Relaxed structures from a DFT study of interstitial O near the interface of amorphous Al2O3 on amorphous InGa3Zn2O8

They can include metastable forms and reference structures, such as a clean host or a free molecule. Learned potentials proposed many of the starting structures, and made any amorphous part.

A periodic cell (Al52Ga30In10O159Zn20, charge +2), relaxed in HSE06:
271
Lattice="11 0 0 0 11 0 0 0 25.3497" pbc="T T T"
O 8.025 9.52 0.048
Ga 8.366 3.816 0.21
O 0.261 9.912 0.249
In 2.452 3.829 0.411
Zn 7.63 0.371 0.723
Zn 3.6 0.66 0.673
Ga 9.607 9.091 0.912
Ga 5.415 5.038 0.953
O 8.88 5.42 1.079
Ga 3.124 7.221 1.067
O 5.778 3.175 1.215
O 3.593 5.414 1.17
In 10.874 6.15 1.208
O 1.345 7.709 1.194
O 8.974 2.78 1.621
O 6.287 8.23 1.633
O 2.966 2.268 1.678
Zn 10.92 2.826 1.676
O 3.239 10.094 1.72
O 0.333 0.938 1.755
Zn 1.374 9.866 1.888
O 6.274 0.388 2.16
O 8.964 10.538 2.172
O 0.684 4.456 2.316
O 9.781 7.768 2.301
Ga 6.022 2.105 2.65
O 5.936 5.673 2.683
Zn 8.178 6.208 2.699
O 3.773 7.727 2.736
O 7.254 8.05 2.725
Ga 10.256 0.382 3.194
Zn 8.762 3.542 3.357
Ga 5.481 7.43 3.389
Ga 3.792 9.804 3.42
Ga 2.84 1.999 3.469
In 7.27 10.12 3.461
O 0.349 9.834 3.611
O 4.639 2.586 3.851
Zn 4.796 4.661 3.929
O 0.853 6.697 3.882
Ga 10.639 8.067 3.922
O 7.263 2.412 3.961
O 2.928 0.32 4.143
Ga 1.217 4.775 4.05
O 5.446 9.407 4.156
O 9.946 1.863 4.307
O 8.597 5.19 4.277
Zn 2.667 7.102 4.362
O 1.734 2.919 4.55
O 3.056 5.201 4.608
O 8.622 10.661 4.939
O 2.982 8.872 5.012
Zn 1.625 10.318 5.13
O 5.201 7.119 5.208
Ga 8.243 1.484 5.275
Ga 5.448 2.437 5.566
O 5.883 4.248 5.601
O 9.899 7.991 5.57
O 0.447 4.665 5.771
O 6.548 1.043 6.036
Zn 10.617 2.906 5.951
Ga 4.597 8.726 6.024
In 7.766 4.968 6.223
O 8.67 2.822 6.545
In 2.366 3.834 6.491
Zn 4.755 5.77 6.51
Zn 10.706 6.339 6.534
O 4.013 2.449 6.719
In 9.072 9.534 6.718
O 0.553 10.287 6.67
O 4.521 10.368 6.91
O 7.045 9.125 7.178
O 1.292 7.095 7.373
Ga 6.265 10.773 7.434
O 0.924 2.458 7.454
O 9.177 5.681 7.453
O 3.438 5.099 7.691
O 6.283 5.92 7.713
Zn 1.454 0.575 7.792
O 4.204 7.996 7.812
Ga 0.827 8.76 7.776
O 8.826 0.222 8.101
Ga 4.419 1.957 8.432
O 10.092 8.82 8.462
In 8.06 2.201 8.568
Ga 3.84 9.781 8.632
O 6.115 1.216 8.653
Zn 2.764 6.658 8.687
O 3.165 0.723 8.847
In 6.167 7.797 8.797
O 2.021 9.535 8.884
Ga 5.589 4.814 9.124
O 7.216 3.98 9.236
Ga 0.409 2.732 9.251
Zn 8.865 5.112 9.258
O 5.522 9.768 9.501
O 9.696 3.207 9.557
O 4.496 3.331 9.637
O 0.277 0.855 9.686
Ga 9.601 10.944 9.808
O 1.62 3.965 9.868
Ga 9.495 7.922 9.945
O 4.913 6.289 10.017
O 7.775 7.336 9.985
Zn 1.966 0.06 10.373
O 10.075 6.248 10.376
Zn 6.293 0.28 10.554
O 8.227 1.035 10.565
O 2.078 6.92 10.605
Ga 3.098 3.37 10.845
O 9.81 9.487 10.992
In 0.73 5.404 11.226
O 3.033 9.786 11.305
O 2.46 1.757 11.496
In 9.178 2.619 11.713
Zn 7.87 6.324 11.769
Ga 4.486 6.362 11.815
Ga 2.217 8.279 11.88
O 5.346 1.025 12.071
O 0.007 3.557 12.087
O 3.601 4.666 12.059
O 8.223 4.469 12.171
Zn 3.714 0.131 12.535
O 6.114 6.923 12.45
O 10.322 1.072 12.818
Ga 1.1 1.552 12.799
Ga 9.89 9.12 12.857
O 3.507 7.469 12.975
O 8.534 7.864 12.97
O 0.66 8.338 12.991
O 0.688 5.659 13.317
Ga 6.218 1.862 13.423
O 2.006 0.062 13.496
O 8.062 2.11 13.629
Ga 6.784 8.26 13.569
O 6.022 3.669 13.702
Zn 4.144 4.131 13.799
O 6.591 10.049 13.806
Al 0.173 4.075 13.859
Al 7.853 4.099 13.856
O 1.395 2.802 14.053
Al 0.745 7.083 14.289
O 9.745 10.039 14.445
Ga 9.478 0.956 14.586
O 9.562 4.04 14.617
O 7.53 5.612 14.826
Al 3.774 7.509 14.817
O 4.237 5.72 15.027
O 5.551 1.372 15.132
O 5.803 7.629 15.111
O 3.418 9.312 15.089
Al 2.051 10.484 15.134
O 2.133 6.829 15.288
O 10.373 7.3 15.338
Al 6.516 10.86 15.337
O 3.34 3.447 15.532
Al 5.908 5.805 15.642
Al 8.818 6.505 15.742
Al 1.53 2.524 15.828
O 8.108 0.393 15.926
O 10.588 1.92 15.893
O 0.871 4.308 15.896
Al 2.574 5.15 15.876
Al 9.997 9.01 15.944
O 0.734 9.663 16.036
O 2.344 0.957 16.051
O 8.315 8.228 16.094
Al 4.849 2.716 16.176
Al 9.895 3.586 16.393
O 5.877 4.143 16.503
O 5.792 9.827 16.544
Al 6.641 8.229 16.736
Al 4.124 9.369 16.724
O 8.193 2.905 16.976
O 9.08 5.209 16.962
O 4.132 7.665 17.037
O 6.761 6.39 17.195
Al 7.401 4.449 17.37
Al 8.085 1.243 17.478
O 2.675 5.324 17.623
O 4.406 1.962 17.669
O 2.993 10.206 17.665
O 1.656 2.58 17.777
Al 1.23 9.637 17.761
Al 2.784 1.036 17.906
O 10.29 9.138 18.11
O 10.447 3.495 18.21
Al 2.962 6.995 18.163
O 6.65 0.675 18.35
O 1.503 7.98 18.253
Al 1.313 4.348 18.358
O 9.471 0.833 18.501
Al 0.042 1.819 18.536
O 6.95 8.567 18.461
O 1.019 0.222 18.585
O 0.254 5.747 18.659
Al 9.581 5.084 18.942
Al 7.362 6.867 18.923
Al 10.859 7.467 18.959
O 7.603 4.806 19.102
O 9.106 6.887 19.081
Al 5.224 1.61 19.214
Al 6.493 10.111 19.332
Al 9.552 10.258 19.349
O 3.494 0.969 19.679
O 4.883 9.378 19.739
O 3.567 6.832 19.803
O 2.05 4.241 20.085
O 6.089 6.494 20.119
O 0.603 1.907 20.248
O 5.992 2.989 20.17
O 8.04 10.064 20.24
Al 1.119 0.155 20.465
Al 6.277 4.76 20.529
O 5.803 0.523 20.63
O 2.261 9.746 20.643
O 9.865 4.724 20.675
O 0.263 7.547 20.689
Al 5.02 7.852 20.684
Al 3.919 10.535 20.68
Al 3.033 5.534 20.848
O 10.558 10.347 20.758
Al 1.424 3.041 21.247
Al 6.641 1.875 21.476
Al 0.104 5.866 21.503
Al 1.818 8.15 21.54
O 4.484 4.76 21.563
O 6.316 8.538 21.8
O 1.849 6.259 21.922
Al 7.681 9.569 21.904
O 8.316 2.383 21.963
O 3.707 8.076 21.978
Al 8.976 4.228 22.139
O 7.279 4.936 22.07
O 1.121 0.41 22.267
O 2.798 2.459 22.284
O 0.494 3.971 22.384
O 4.03 10.899 22.519
Al 10.727 10.194 22.561
Al 4.217 3.424 22.693
O 9.2 9.075 22.682
O 9.848 6.046 22.763
O 7.203 0.118 22.855
O 5.694 2.47 22.858
Al 2.587 0.818 23.042
O 0.909 8.843 23.041
Al 8.531 1.371 23.43
Al 6.787 5.768 23.535
Al 9.34 7.512 23.518
Al 5.504 10.861 23.548
Al 4.255 8.122 23.597
O 10.043 0.513 23.841
O 9.326 3.767 23.93
O 5.129 6.505 23.887
Al 0.085 3.976 24.049
O 7.686 7.167 24.104
O 5.47 9.23 24.291
O 4.129 3.568 24.459
O 2.153 0.572 24.695
Al 5.779 2.613 24.747
O 2.911 8.031 24.718
O 6.686 4.516 24.812
Al 1.068 8.404 24.78
O 5.167 0.917 24.909
O 7.601 1.941 24.854
O 0.956 5.154 25.007
O 10.326 7.704 24.969
O 0.555 2.602 25.081
Al 0.431 0.759 25.181
Al 6.752 8.322 25.167
O 5.449 6.836 25.281

A periodic cell (Al104Ga60In20O317Zn40, charge +2), relaxed in HSE06:
541
Lattice="11 11 0 -11 11 0 0 0 25.3497" pbc="T T T"
O 8.061 9.518 0.058
Ga -2.682 3.882 0.199
O -3.182 9.361 0.212
Ga -2.594 14.851 0.225
O 0.202 9.896 0.252
O 0.325 20.91 0.271
In 2.434 3.819 0.394
In 2.545 14.909 0.415
O -5.419 7.19 0.688
Zn -3.52 11.279 0.693
Zn 7.678 11.4 0.725
Zn -7.393 11.653 0.669
Zn 3.569 11.693 0.664
Ga -1.481 9.067 0.929
Ga -5.587 16.006 0.938
Ga -1.341 20.101 0.906
Ga 3.104 7.208 1.042
Ga 5.54 16.254 0.961
Ga 3.46 18.339 0.983
O 3.59 5.404 1.14
O -2.027 16.454 1.06
O 3.683 16.468 1.145
O -2.151 5.435 1.167
In -0.156 6.148 1.212
O 1.324 7.686 1.172
O -5.224 14.133 1.21
O 5.782 14.23 1.198
In 0.002 17.181 1.221
O 1.529 18.712 1.176
O -2.073 2.807 1.597
O 6.321 8.234 1.641
O -1.978 13.817 1.618
O 0.327 0.998 1.728
Zn -0.133 2.863 1.667
O -7.703 10.107 1.745
O 3.213 10.111 1.704
O -8.017 13.277 1.666
O 2.937 13.295 1.676
Zn -0.02 13.838 1.663
O 0.329 11.926 1.756
Zn -9.537 9.657 1.897
Zn 1.34 9.939 1.874
O -2.067 10.538 2.144
O 6.313 11.413 2.149
O 8.998 10.537 2.167
O -4.766 11.332 2.197
O 0.681 4.467 2.323
O -1.21 7.784 2.323
O 0.736 15.467 2.335
O -1.141 18.772 2.299
Ga 6.046 13.143 2.607
O 3.778 7.73 2.698
O 7.299 8.049 2.726
Ga -4.983 13.061 2.654
O -5.067 16.661 2.656
Zn -2.725 17.238 2.673
O -5.022 5.536 2.803
Zn -2.772 6.394 2.801
O -7.085 7.816 2.769
O -3.79 8.007 3.118
Ga -0.791 11.386 3.174
Ga 10.318 11.379 3.155
Zn -2.336 3.672 3.271
Ga 5.494 7.421 3.338
Zn -2.231 14.556 3.345
Ga -5.418 7.304 3.372
Ga 3.789 9.815 3.392
In 7.287 10.129 3.442
Ga -7.161 9.87 3.469
In -3.742 10.006 3.491
Ga -8.178 13.02 3.453
Ga 2.839 13.006 3.467
O 0.334 9.853 3.612
O 0.378 20.82 3.582
O 4.651 13.548 3.849
O 0.86 6.71 3.891
Ga -0.351 8.087 3.94
O -3.736 13.423 3.946
O 7.278 13.442 3.944
O -6.364 13.584 3.85
Zn 4.765 15.59 3.926
Zn -6.198 15.654 3.902
O 0.933 17.716 3.875
Ga -0.306 19.061 3.938
Ga 1.218 4.795 4.059
O 5.447 9.423 4.12
O 2.92 11.323 4.129
O -8.143 11.357 4.135
Ga 1.255 15.802 4.07
O -1.007 1.809 4.31
O -2.336 5.222 4.319
Zn 2.684 7.111 4.321
O -1.043 12.885 4.285
O -2.386 16.209 4.265
Zn 2.777 18.133 4.311
O -5.6 9.737 4.41
O 1.742 2.954 4.554
O 3.075 5.219 4.616
O 1.755 13.932 4.572
O 3.081 16.202 4.665
O -2.365 10.689 4.935
O -8.064 8.915 5.025
O 2.987 8.879 4.985
O 8.6 10.646 4.952
Zn -9.41 10.34 5.129
Zn 1.618 10.32 5.11
O 5.222 7.138 5.163
O -5.9 7.206 5.184
Ga 8.284 12.5 5.226
Ga -2.742 12.507 5.254
O -1.027 8.029 5.617
Ga 5.466 13.438 5.564
Ga -5.555 13.46 5.562
O 5.886 15.244 5.634
O -5.112 15.266 5.582
O -1.046 18.985 5.584
O 0.477 4.679 5.798
O 0.492 15.687 5.798
Zn -0.351 2.902 5.901
Zn -0.343 13.918 5.92
Ga 4.612 8.739 5.977
Ga -6.421 8.841 5.995
O 6.587 12.068 6.032
O -4.411 12.135 6.103
In -3.221 4.967 6.227
In -3.222 15.976 6.209
Zn 4.78 16.845 6.45
O -2.295 2.82 6.523
In 2.382 3.844 6.507
Zn 4.76 5.8 6.46
O -2.292 13.852 6.522
In 2.418 14.861 6.513
Zn -0.287 6.339 6.554
Zn -0.27 17.337 6.572
In 9.106 9.542 6.711
In -1.921 9.567 6.712
O 0.594 10.299 6.684
O 4.023 13.433 6.722
O -6.977 13.459 6.734
O 0.535 21.275 6.687
O 4.551 10.371 6.888
O -6.5 10.437 6.999
O 7.072 9.126 7.183
O -3.937 9.18 7.226
O 1.296 7.085 7.416
Ga -4.735 10.816 7.405
Ga 6.3 10.779 7.388
O 1.32 18.061 7.445
O 0.926 2.454 7.451
O -1.821 5.697 7.466
O 0.946 13.484 7.457
O -1.825 16.699 7.455
O 3.505 5.095 7.708
O -4.709 6.001 7.672
O 3.584 16.079 7.743
O -4.717 16.946 7.677
O -6.803 8.044 7.809
O 4.215 7.997 7.761
Ga 0.834 8.763 7.779
Zn -9.548 11.569 7.8
Zn 1.474 11.61 7.767
Ga 0.846 19.742 7.784
O 8.82 11.22 8.107
O -2.137 11.261 8.086
Ga -6.583 12.935 8.443
Ga 4.427 12.931 8.434
O -0.901 8.859 8.477
In -2.955 13.206 8.535
In 8.041 13.209 8.527
O -0.9 19.793 8.453
Ga 3.853 9.767 8.599
O 6.115 12.178 8.649
Zn 2.793 6.671 8.692
Ga -7.161 9.789 8.684
O -4.891 12.191 8.695
Zn 2.845 17.682 8.711
In -4.841 7.824 8.793
In 6.171 7.798 8.773
O 3.165 11.696 8.829
O 2.048 9.486 8.905
O -8.993 9.557 8.896
O -7.867 11.75 8.891
Ga -5.482 15.817 9.044
Ga 5.464 15.829 8.984
O -3.869 3.991 9.09
Ga 0.37 2.741 9.23
Ga 0.39 13.736 9.244
O -3.832 14.984 9.162
Zn -2.175 16.113 9.246
Zn -2.215 5.131 9.251
O 5.497 9.729 9.526
O -1.326 14.209 9.549
O -1.346 3.22 9.551
O -5.517 9.727 9.607
O -6.52 14.32 9.642
O 4.485 14.293 9.649
O 0.245 0.872 9.701
O 0.28 11.858 9.683
Ga -1.394 10.94 9.794
Ga 9.577 10.954 9.815
O 1.596 3.955 9.862
Ga -1.51 7.921 9.935
O 1.611 14.962 9.863
Ga -1.512 18.909 9.929
O -6.137 6.292 9.985
O 4.881 6.293 9.984
O -3.228 7.325 9.974
O -3.231 18.318 9.974
Zn 1.96 11.03 10.349
O -0.945 6.245 10.374
Zn -9.071 11.07 10.386
O -0.943 17.236 10.382
Zn 6.279 11.258 10.542
O 2.081 6.904 10.619
Zn -4.709 11.259 10.573
O -2.774 12.02 10.561
O 8.204 12.037 10.569
O 2.083 17.918 10.627
Ga 3.077 3.356 10.838
Ga 3.086 14.354 10.842
O -1.203 9.483 10.996
O -1.213 20.48 10.982
In 0.71 5.4 11.214
In 0.724 16.401 11.214
O -8.009 9.795 11.324
O 3.01 9.782 11.33
O 2.447 12.742 11.491
O -8.553 12.754 11.521
In -1.836 2.615 11.7
In -1.839 13.601 11.701
Zn -3.152 6.324 11.757
Ga 4.46 6.352 11.785
Zn -3.147 17.308 11.752
Ga 4.455 17.363 11.789
Ga 2.203 8.27 11.886
Ga 2.203 19.278 11.899
O -0.016 3.56 12.082
O 3.586 4.656 12.051
O -5.671 12.021 12.082
O 5.334 12.015 12.063
O -0.009 14.543 12.073
O 3.578 15.662 12.052
O -2.807 4.462 12.152
O -2.797 15.451 12.16
O -4.913 6.922 12.428
O 6.092 6.906 12.429
Zn -7.306 11.132 12.545
Zn 3.695 11.136 12.531
O -0.692 1.071 12.817
Ga 1.087 1.537 12.814
O -0.694 12.062 12.818
Ga 1.084 12.54 12.789
Ga -1.134 20.104 12.842
Ga -1.13 9.112 12.857
O 3.5 7.457 12.97
O -2.49 7.858 12.971
O 0.643 8.331 12.994
O 3.497 18.466 12.986
O -2.487 18.847 12.96
O 0.635 19.324 12.991
O 0.675 5.657 13.311
O 0.669 16.643 13.309
Ga -4.798 12.853 13.432
Ga 6.205 12.855 13.411
O -9.013 11.054 13.521
O 1.991 11.061 13.5
Ga 6.761 8.241 13.551
Ga -4.245 8.251 13.56
O -2.953 13.1 13.627
O 8.048 13.105 13.62
O -4.991 14.662 13.707
O 6.007 14.66 13.696
Al -3.164 4.096 13.842
Al 0.156 4.073 13.849
O -4.427 10.042 13.805
O 6.58 10.032 13.792
Zn -6.87 15.125 13.79
Al -3.161 15.087 13.848
Al 0.153 15.057 13.841
Zn 4.135 15.135 13.787
O 1.378 13.793 14.045
O 1.376 2.803 14.053
Al 0.731 7.076 14.288
Al 0.726 18.065 14.282
O -1.264 10.028 14.449
O 9.722 10.03 14.424
O -1.456 4.032 14.604
Ga -1.538 11.942 14.584
Ga 9.462 11.953 14.578
O -1.452 15.027 14.609
O -3.486 5.609 14.809
Al -7.241 7.506 14.835
Al 3.766 7.497 14.803
O -3.481 16.603 14.815
O 4.226 5.71 15.025
O 4.223 16.711 15.026
O -5.209 7.621 15.108
O 5.793 7.614 15.101
O -7.6 9.308 15.105
O 3.411 9.299 15.081
Al 2.045 10.473 15.13
O -5.465 12.363 15.14
O 5.543 12.361 15.121
Al -8.962 10.48 15.162
O 2.124 6.824 15.282
O -0.642 7.29 15.337
Al -4.504 10.846 15.341
Al 6.507 10.846 15.322
O 2.112 17.812 15.282
O -0.648 18.289 15.328
O 3.328 3.442 15.53
O 3.329 14.433 15.519
Al -5.105 5.803 15.638
Al -5.102 16.789 15.636
Al -2.203 6.503 15.735
Al -2.201 17.494 15.744
Al 1.515 2.529 15.828
Al 1.515 13.508 15.82
O -0.43 1.917 15.886
O 0.859 4.31 15.891
Al 2.562 5.147 15.873
O -2.909 11.381 15.92
O 8.097 11.38 15.916
O -0.422 12.908 15.88
O 0.857 15.29 15.9
Al 2.56 16.133 15.865
Al -1.022 20.004 15.916
Al -1.009 9 15.953
O 0.733 9.648 16.029
O 2.337 11.945 16.047
O 0.696 20.668 16.047
O -2.696 8.224 16.095
O -8.672 11.967 16.055
O -2.696 19.22 16.094
Al -6.169 13.705 16.184
Al 4.84 13.707 16.165
Al -1.127 3.581 16.384
Al -1.119 14.571 16.388
O -5.226 9.809 16.543
O 5.783 9.812 16.526
O -5.135 15.131 16.502
O 5.864 15.137 16.492
Al -4.364 8.223 16.747
Al 6.626 8.216 16.731
Al -6.894 9.361 16.75
Al 4.118 9.356 16.714
O -1.938 5.2 16.942
O -2.831 2.89 16.961
O -6.901 7.646 17.013
O 4.132 7.655 17.04
O -2.819 13.886 16.971
O -1.938 16.191 16.953
O -4.249 6.385 17.184
O -4.247 17.377 17.186
Al -3.611 4.441 17.36
Al -3.61 15.428 17.372
Al -2.934 12.224 17.479
Al 8.066 12.229 17.473
O 2.67 5.321 17.62
O -8.055 10.205 17.645
O 2.654 16.304 17.61
O 2.99 10.194 17.654
O 4.405 12.947 17.657
O -6.611 12.957 17.678
O 1.639 2.589 17.777
Al 1.23 9.623 17.753
O 1.644 13.561 17.771
Al 1.19 20.637 17.781
Al -8.237 12.036 17.916
Al 2.783 12.025 17.903
O -0.712 9.124 18.083
Al 2.93 17.979 18.141
O -0.721 20.137 18.148
O -0.583 3.49 18.198
Al 2.963 6.989 18.169
O -0.563 14.482 18.206
O 1.478 18.968 18.235
O 1.501 7.97 18.252
O 6.638 11.634 18.339
O -4.367 11.655 18.338
Al 1.274 15.34 18.331
Al 1.306 4.348 18.355
Al 0.014 1.825 18.531
O -4.061 8.55 18.475
O 6.93 8.55 18.456
O -1.521 11.826 18.471
O 9.444 11.831 18.505
Al 0.04 12.806 18.532
O 0.236 5.738 18.631
O -10.015 11.241 18.577
O 1.016 11.201 18.585
O 0.221 16.747 18.615
Al -1.435 5.074 18.944
Al -3.649 6.847 18.933
Al -1.435 16.077 18.947
Al -3.656 17.851 18.921
Al -0.146 7.451 18.957
Al -0.163 18.458 18.958
O -3.399 4.803 19.083
O -1.9 6.88 19.079
O -3.405 15.787 19.102
O -1.916 17.876 19.079
Al -5.784 12.575 19.222
Al 5.231 12.582 19.203
Al 6.48 10.085 19.343
Al -1.429 10.257 19.323
Al -4.525 10.087 19.38
Al 9.528 10.26 19.366
O -6.189 9.384 19.628
O 4.873 9.354 19.75
O -7.519 11.945 19.678
O 3.499 11.949 19.666
O 3.561 6.822 19.809
O 3.554 17.807 19.765
O 2.039 4.249 20.083
O -4.942 6.463 20.094
O 6.076 6.471 20.115
O 6.056 13.931 20.118
O 1.973 15.245 20.064
O 0.579 1.931 20.242
O 8.021 10.036 20.249
O -2.927 10.11 20.205
O 0.586 12.881 20.248
O -5.015 13.969 20.177
Al 1.117 11.132 20.47
Al -9.931 11.181 20.464
Al -4.732 15.741 20.544
Al 6.234 15.719 20.506
Al -6.005 7.854 20.608
O -8.838 9.754 20.572
O -5.175 11.498 20.619
O 5.794 11.491 20.631
O -1.135 4.711 20.671
O 0.276 7.52 20.682
Al 5.018 7.834 20.698
O 2.269 9.734 20.654
O -0.433 10.304 20.745
Al -7.162 10.461 20.658
Al 3.928 10.529 20.692
O -1.135 15.718 20.677
O 0.255 18.522 20.684
Al 3.026 16.502 20.803
O -0.488 21.381 20.784
Al 3.032 5.527 20.858
Al 1.414 3.05 21.247
Al 1.401 14.03 21.235
O 4.447 15.597 21.373
Al 0.108 5.845 21.516
Al -4.355 12.847 21.479
Al 6.657 12.851 21.467
Al 0.126 16.846 21.517
Al 1.803 19.165 21.514
O 4.487 4.752 21.564
Al 1.819 8.136 21.553
O -4.674 8.639 21.579
O 6.325 8.503 21.805
O 1.855 6.25 21.937
O -7.332 8.234 21.853
Al 7.68 9.549 21.924
Al -3.301 9.598 21.859
O 1.881 17.263 21.904
O -3.742 4.877 22.02
O 3.711 8.064 21.99
O -2.684 13.378 21.969
O 8.332 13.356 21.961
Al -2.054 4.227 22.132
Al -2.022 15.222 22.145
O -3.718 15.938 22.08
O -9.891 11.431 22.262
O 1.101 11.384 22.269
O 2.771 13.423 22.25
O -8.209 13.485 22.28
O 0.496 3.986 22.385
O 0.497 14.974 22.385
O -6.998 10.944 22.458
O 4.023 10.892 22.533
Al -0.289 10.168 22.559
Al 4.204 14.388 22.641
Al -0.277 21.204 22.583
O -1.825 9.063 22.687
Al -6.772 14.416 22.699
O -1.794 20.068 22.701
O -1.153 6.036 22.756
O -3.804 11.115 22.839
O 5.691 13.446 22.835
O -1.134 17.044 22.77
O 7.202 11.105 22.858
O -5.295 13.465 22.86
O 0.888 8.82 23.045
Al -8.419 11.838 23.026
Al 2.565 11.802 23.047
O 0.912 19.853 23.028
Al -4.379 5.768 23.416
O -5.94 6.408 23.385
Al -6.725 7.925 23.449
Al -2.483 12.363 23.44
Al 8.533 12.372 23.443
Al -1.717 7.48 23.511
Al -5.536 10.799 23.482
Al -1.618 18.509 23.544
Al 4.265 8.131 23.61
Al 5.501 10.888 23.567
Al -4.189 16.775 23.552
O -0.984 11.479 23.83
O -1.691 3.777 23.933
O 5.151 6.515 23.889
O 10.046 11.508 23.87
O -1.671 14.763 23.928
Al 0.065 3.99 24.047
O -3.379 7.113 24.007
O -5.559 9.15 24.116
Al 0.097 14.949 24.06
O -3.28 18.169 24.122
O 5.489 9.241 24.295
O 4.092 14.511 24.398
O -6.856 14.544 24.466
O 2.969 19.027 24.627
O 2.904 8.04 24.711
O 2.121 11.534 24.695
O -8.829 11.597 24.685
Al -5.209 13.559 24.748
O -4.343 4.581 24.797
Al 1.027 8.397 24.791
O 7.581 12.952 24.839
Al 5.747 13.649 24.757
O -4.285 15.525 24.837
Al 1.16 19.4 24.765
O -5.812 11.846 24.883
O 5.146 11.937 24.921
O -3.403 12.904 24.872
O 0.934 5.169 25.006
O -0.745 7.704 24.973
Al -4.38 8.19 25.03
O 0.984 16.123 25.006
O -0.597 18.705 24.977
O 0.565 2.621 25.07
O 0.524 13.567 25.07
Al 0.46 0.765 25.213
Al 6.777 8.331 25.169
Al 0.395 11.743 25.174
O 5.466 6.843 25.285
